Relaxed structures: P-3m1 ZrS2(0001) on P3121 GaPO4(0001)

7 cells of ZrS2(0001) on 4 of GaPO4(0001), with [1-540] along [2-1-10]; the film is strained by −0.5% and −0.5% in the plane and +0.5% along its normal. The learned potential PET-MAD placed the film on the substrate, for up to three pairs of terminations. DFT then relaxed up to 6 Å on each side of the interface, with the rest of the substrate held and the rest of the film rigid, and the same atoms of each slab alone.

The interface (24 Ga, 96 O, 24 P, 56 S and 28 Zr atoms), relaxed in r2SCAN+rVV10:
228
Lattice="-4.8423 8.3872 0 -4.8423 -8.3872 0 0 0 57.6" pbc="T T F"
O -3.885 -2.095 6.848
O -1.464 2.099 6.848
O -6.316 2.332 7.102
O -3.895 6.525 7.102
O -4.115 -6.561 8.13
P -5.679 -6.438 8.147
O -1.693 -2.368 8.13
P -3.258 -2.245 8.147
Ga -7.645 3.088 8.117
Ga -5.223 7.281 8.117
O -6.507 -2.677 8.216
O -4.086 1.517 8.216
P -7.957 -2.513 8.307
P -5.536 1.681 8.307
O -3.637 -3.768 8.788
O -6.322 0.438 8.773
O -1.215 0.425 8.788
O -3.901 4.631 8.773
O -6.059 -5.518 9.333
O -3.638 -1.324 9.333
O -8.521 -1.362 9.409
O -6.099 2.831 9.409
Ga -5.096 -4.139 10.027
Ga -2.675 0.055 10.027
Ga -7.442 -0.014 10.117
Ga -5.021 4.179 10.117
O -6.072 -2.844 10.801
O -8.468 1.325 10.8
O -3.651 1.35 10.801
O -6.047 5.518 10.8
O -4.105 -4.752 11.505
O -1.684 -0.558 11.505
O -6.518 -0.537 11.599
O -4.097 3.657 11.599
P -3.514 -6.086 11.988
P -5.935 -1.893 11.988
P -1.093 -1.892 11.988
P -3.514 2.301 11.988
O -4.468 -1.696 12.381
O -6.889 2.497 12.381
O -2.047 2.497 12.381
O -4.468 6.691 12.381
O -4.245 -6.685 13.194
O -6.666 -2.492 13.194
O -1.823 -2.492 13.194
O -4.245 1.702 13.194
Ga -3.517 -2.295 13.826
Ga -5.938 1.898 13.826
Ga -1.096 1.898 13.826
Ga -3.517 6.092 13.826
O -4.194 -3.86 14.459
O -6.615 0.333 14.459
O -1.773 0.333 14.459
O -4.194 4.527 14.459
O -5.982 -5.366 15.273
O -8.403 -1.172 15.273
O -3.561 -1.172 15.273
O -5.982 3.021 15.273
P -5.078 -4.194 15.665
P -7.499 0 15.665
P -2.657 0 15.665
P -5.078 4.194 15.665
O -5.982 -3.021 16.058
O -8.403 1.172 16.058
O -3.561 1.172 16.058
O -5.982 5.366 16.058
O -4.194 -4.527 16.871
O -6.615 -0.333 16.871
O -1.773 -0.333 16.871
O -4.194 3.86 16.871
Ga -3.517 -6.092 17.504
Ga -5.938 -1.898 17.504
Ga -1.096 -1.898 17.504
Ga -3.517 2.295 17.504
O -4.245 -1.702 18.137
O -6.666 2.492 18.137
O -1.823 2.492 18.137
O -4.245 6.685 18.137
O -4.468 -6.691 18.95
O -6.889 -2.497 18.95
O -2.047 -2.497 18.95
O -4.468 1.696 18.95
P -3.514 -2.301 19.342
P -5.935 1.893 19.342
P -1.093 1.892 19.342
P -3.514 6.086 19.342
O -4.077 -3.67 19.735
O -6.498 0.524 19.735
O -1.656 0.524 19.735
O -4.077 4.718 19.735
O -6.089 -5.562 20.548
O -8.51 -1.369 20.548
O -3.668 -1.369 20.548
O -6.089 2.825 20.548
Ga -5.072 -4.194 21.181
Ga -7.493 0 21.181
Ga -2.65 0 21.181
Ga -5.072 4.194 21.181
O -6.089 -2.825 21.814
O -8.51 1.369 21.814
O -3.668 1.369 21.814
O -6.089 5.562 21.814
O -4.077 -4.718 22.627
O -6.499 -0.524 22.627
O -1.656 -0.524 22.627
O -4.077 3.67 22.627
P -3.611 -6.115 23.039
P -1.131 -1.902 23.032
P -3.504 2.303 23.013
P -5.995 -1.926 23.072
O -6.98 2.452 23.426
O -2.049 2.471 23.478
O -4.578 -1.785 23.63
O -4.556 6.72 23.558
O -1.954 -2.545 24.128
O -4.37 -6.758 24.224
O -6.916 -2.508 24.15
O -4.238 1.69 24.209
Ga -5.959 1.712 24.677
Ga -1.235 1.7 24.938
Ga -3.486 -2.484 25.052
Ga -8.429 -2.112 25.07
O -4.404 -4.055 25.349
O -6.348 0.173 25.56
O -2.238 0.323 25.663
O -4.449 4.898 25.878
O -6.057 2.99 26.007
O -4.015 -1.24 26.445
O -8.428 -0.795 26.434
O -5.928 -5.659 26.477
P -5.343 -4.251 26.549
O -6.401 -3.126 26.632
O -2.054 -3.046 26.59
P -5.718 4.431 26.589
P -7.17 -0.032 26.853
P -3.116 0.049 26.911
O -4.139 1.198 27.138
O -7.371 1.332 27.554
Ga -5.15 -2.116 27.762
Ga -5.627 2.091 27.789
O -4.553 -3.92 27.871
O -6.352 -0.772 27.944
O -5.338 3.916 28.031
O -2.391 -0.358 28.133
S -4.727 -1.751 30.264
S -8.236 -0.516 30.345
S -5.457 1.813 30.258
S -2.643 4.284 30.273
S -6.177 5.513 30.321
S -4.054 -5.345 30.354
S -1.98 0.695 30.385
Zr -4.743 3.925 31.655
Zr -6.133 -5.708 31.77
Zr -3.341 -3.374 31.78
Zr -6.848 -2.123 31.76
Zr -0.627 -0.905 31.767
Zr -4.003 0.284 31.791
Zr -7.572 1.442 31.806
S -5.447 -3.691 33.219
S -2.712 -1.339 33.226
S -6.109 -0.138 33.196
S -3.423 2.312 33.176
S -6.77 3.449 33.182
S -4.065 5.841 33.188
S -4.755 -7.308 33.261
S -4.063 -5.316 36.184
S -4.754 -1.722 36.184
S -8.213 -0.523 36.184
S -1.987 0.675 36.184
S -5.446 1.873 36.184
S -2.679 4.269 36.184
S -6.138 5.467 36.184
Zr -6.138 -5.715 37.632
Zr -3.371 -3.319 37.632
Zr -6.83 -2.121 37.632
Zr -0.604 -0.923 37.632
Zr -4.063 0.275 37.632
Zr -7.521 1.474 37.632
Zr -4.754 3.87 37.632
S -4.754 -7.313 39.081
S -5.446 -3.719 39.081
S -2.679 -1.322 39.081
S -6.138 -0.124 39.081
S -3.371 2.272 39.081
S -6.83 3.47 39.081
S -4.063 5.867 39.081
S -4.063 -5.316 42.071
S -4.754 -1.722 42.071
S -8.213 -0.523 42.071
S -1.987 0.675 42.071
S -5.446 1.873 42.071
S -2.679 4.269 42.071
S -6.138 5.467 42.071
Zr -6.138 -5.715 43.519
Zr -3.371 -3.319 43.519
Zr -6.83 -2.121 43.519
Zr -0.604 -0.923 43.519
Zr -4.063 0.275 43.519
Zr -7.521 1.474 43.519
Zr -4.754 3.87 43.519
S -4.754 -7.313 44.968
S -5.446 -3.719 44.968
S -2.679 -1.322 44.968
S -6.138 -0.124 44.968
S -3.371 2.272 44.968
S -6.83 3.47 44.968
S -4.063 5.867 44.968
S -4.061 -5.319 47.896
S -4.753 -1.724 47.896
S -8.211 -0.526 47.896
S -1.986 0.672 47.896
S -5.444 1.87 47.896
S -2.677 4.266 47.896
S -6.136 5.465 47.896
Zr -6.13 -5.722 49.34
Zr -3.363 -3.325 49.34
Zr -6.822 -2.127 49.34
Zr -0.596 -0.929 49.34
Zr -4.055 0.269 49.34
Zr -7.514 1.467 49.34
Zr -4.746 3.864 49.34
S -4.752 -7.316 50.79
S -5.443 -3.722 50.79
S -2.676 -1.326 50.79
S -6.135 -0.128 50.79
S -3.368 2.269 50.79
S -6.827 3.467 50.79
S -4.06 5.863 50.79

The strained slab of P-3m1 ZrS2(0001) alone (56 S and 28 Zr atoms), relaxed in r2SCAN+rVV10:
84
Lattice="-4.8423 8.3872 0 -4.8423 -8.3872 0 0 0 33.6" pbc="T T F"
S -4.06 -5.31 6.592
S -4.753 -1.714 6.593
S -8.209 -0.516 6.593
S -1.983 0.682 6.592
S -5.445 1.878 6.59
S -2.676 4.276 6.593
S -6.134 5.474 6.592
Zr -6.136 -5.712 8.041
Zr -3.369 -3.315 8.038
Zr -6.828 -2.118 8.043
Zr -0.601 -0.919 8.04
Zr -4.059 0.279 8.041
Zr -7.52 1.478 8.041
Zr -4.753 3.873 8.038
S -4.75 -7.304 9.485
S -5.442 -3.709 9.485
S -2.673 -1.314 9.484
S -6.133 -0.113 9.484
S -3.367 2.283 9.484
S -6.825 3.481 9.483
S -4.059 5.876 9.483
S -4.054 -5.311 12.404
S -4.745 -1.717 12.404
S -8.204 -0.519 12.404
S -1.978 0.679 12.404
S -5.437 1.878 12.404
S -2.67 4.274 12.404
S -6.129 5.472 12.404
Zr -6.129 -5.711 13.853
Zr -3.362 -3.315 13.853
Zr -6.821 -2.116 13.853
Zr -0.595 -0.918 13.853
Zr -4.054 0.28 13.853
Zr -7.513 1.478 13.853
Zr -4.746 3.874 13.853
S -4.745 -7.308 15.301
S -5.437 -3.714 15.301
S -2.67 -1.317 15.301
S -6.129 -0.119 15.301
S -3.362 2.277 15.301
S -6.821 3.475 15.301
S -4.054 5.872 15.301
S -4.054 -5.311 18.291
S -4.745 -1.717 18.291
S -8.204 -0.519 18.291
S -1.978 0.679 18.291
S -5.437 1.878 18.291
S -2.67 4.274 18.291
S -6.129 5.472 18.291
Zr -6.129 -5.711 19.74
Zr -3.362 -3.315 19.74
Zr -6.821 -2.116 19.74
Zr -0.595 -0.918 19.74
Zr -4.054 0.28 19.74
Zr -7.513 1.478 19.74
Zr -4.746 3.874 19.74
S -4.745 -7.308 21.188
S -5.437 -3.714 21.188
S -2.67 -1.317 21.188
S -6.129 -0.119 21.188
S -3.362 2.277 21.188
S -6.821 3.475 21.188
S -4.054 5.872 21.188
S -4.052 -5.314 24.116
S -4.744 -1.72 24.116
S -8.203 -0.522 24.116
S -1.977 0.677 24.116
S -5.435 1.875 24.116
S -2.668 4.271 24.116
S -6.127 5.469 24.116
Zr -6.121 -5.717 25.561
Zr -3.354 -3.321 25.561
Zr -6.813 -2.123 25.561
Zr -0.587 -0.924 25.561
Zr -4.046 0.274 25.561
Zr -7.505 1.472 25.561
Zr -4.737 3.868 25.561
S -4.743 -7.312 27.01
S -5.434 -3.717 27.01
S -2.667 -1.321 27.01
S -6.126 -0.123 27.01
S -3.359 2.273 27.01
S -6.818 3.472 27.01
S -4.051 5.868 27.01
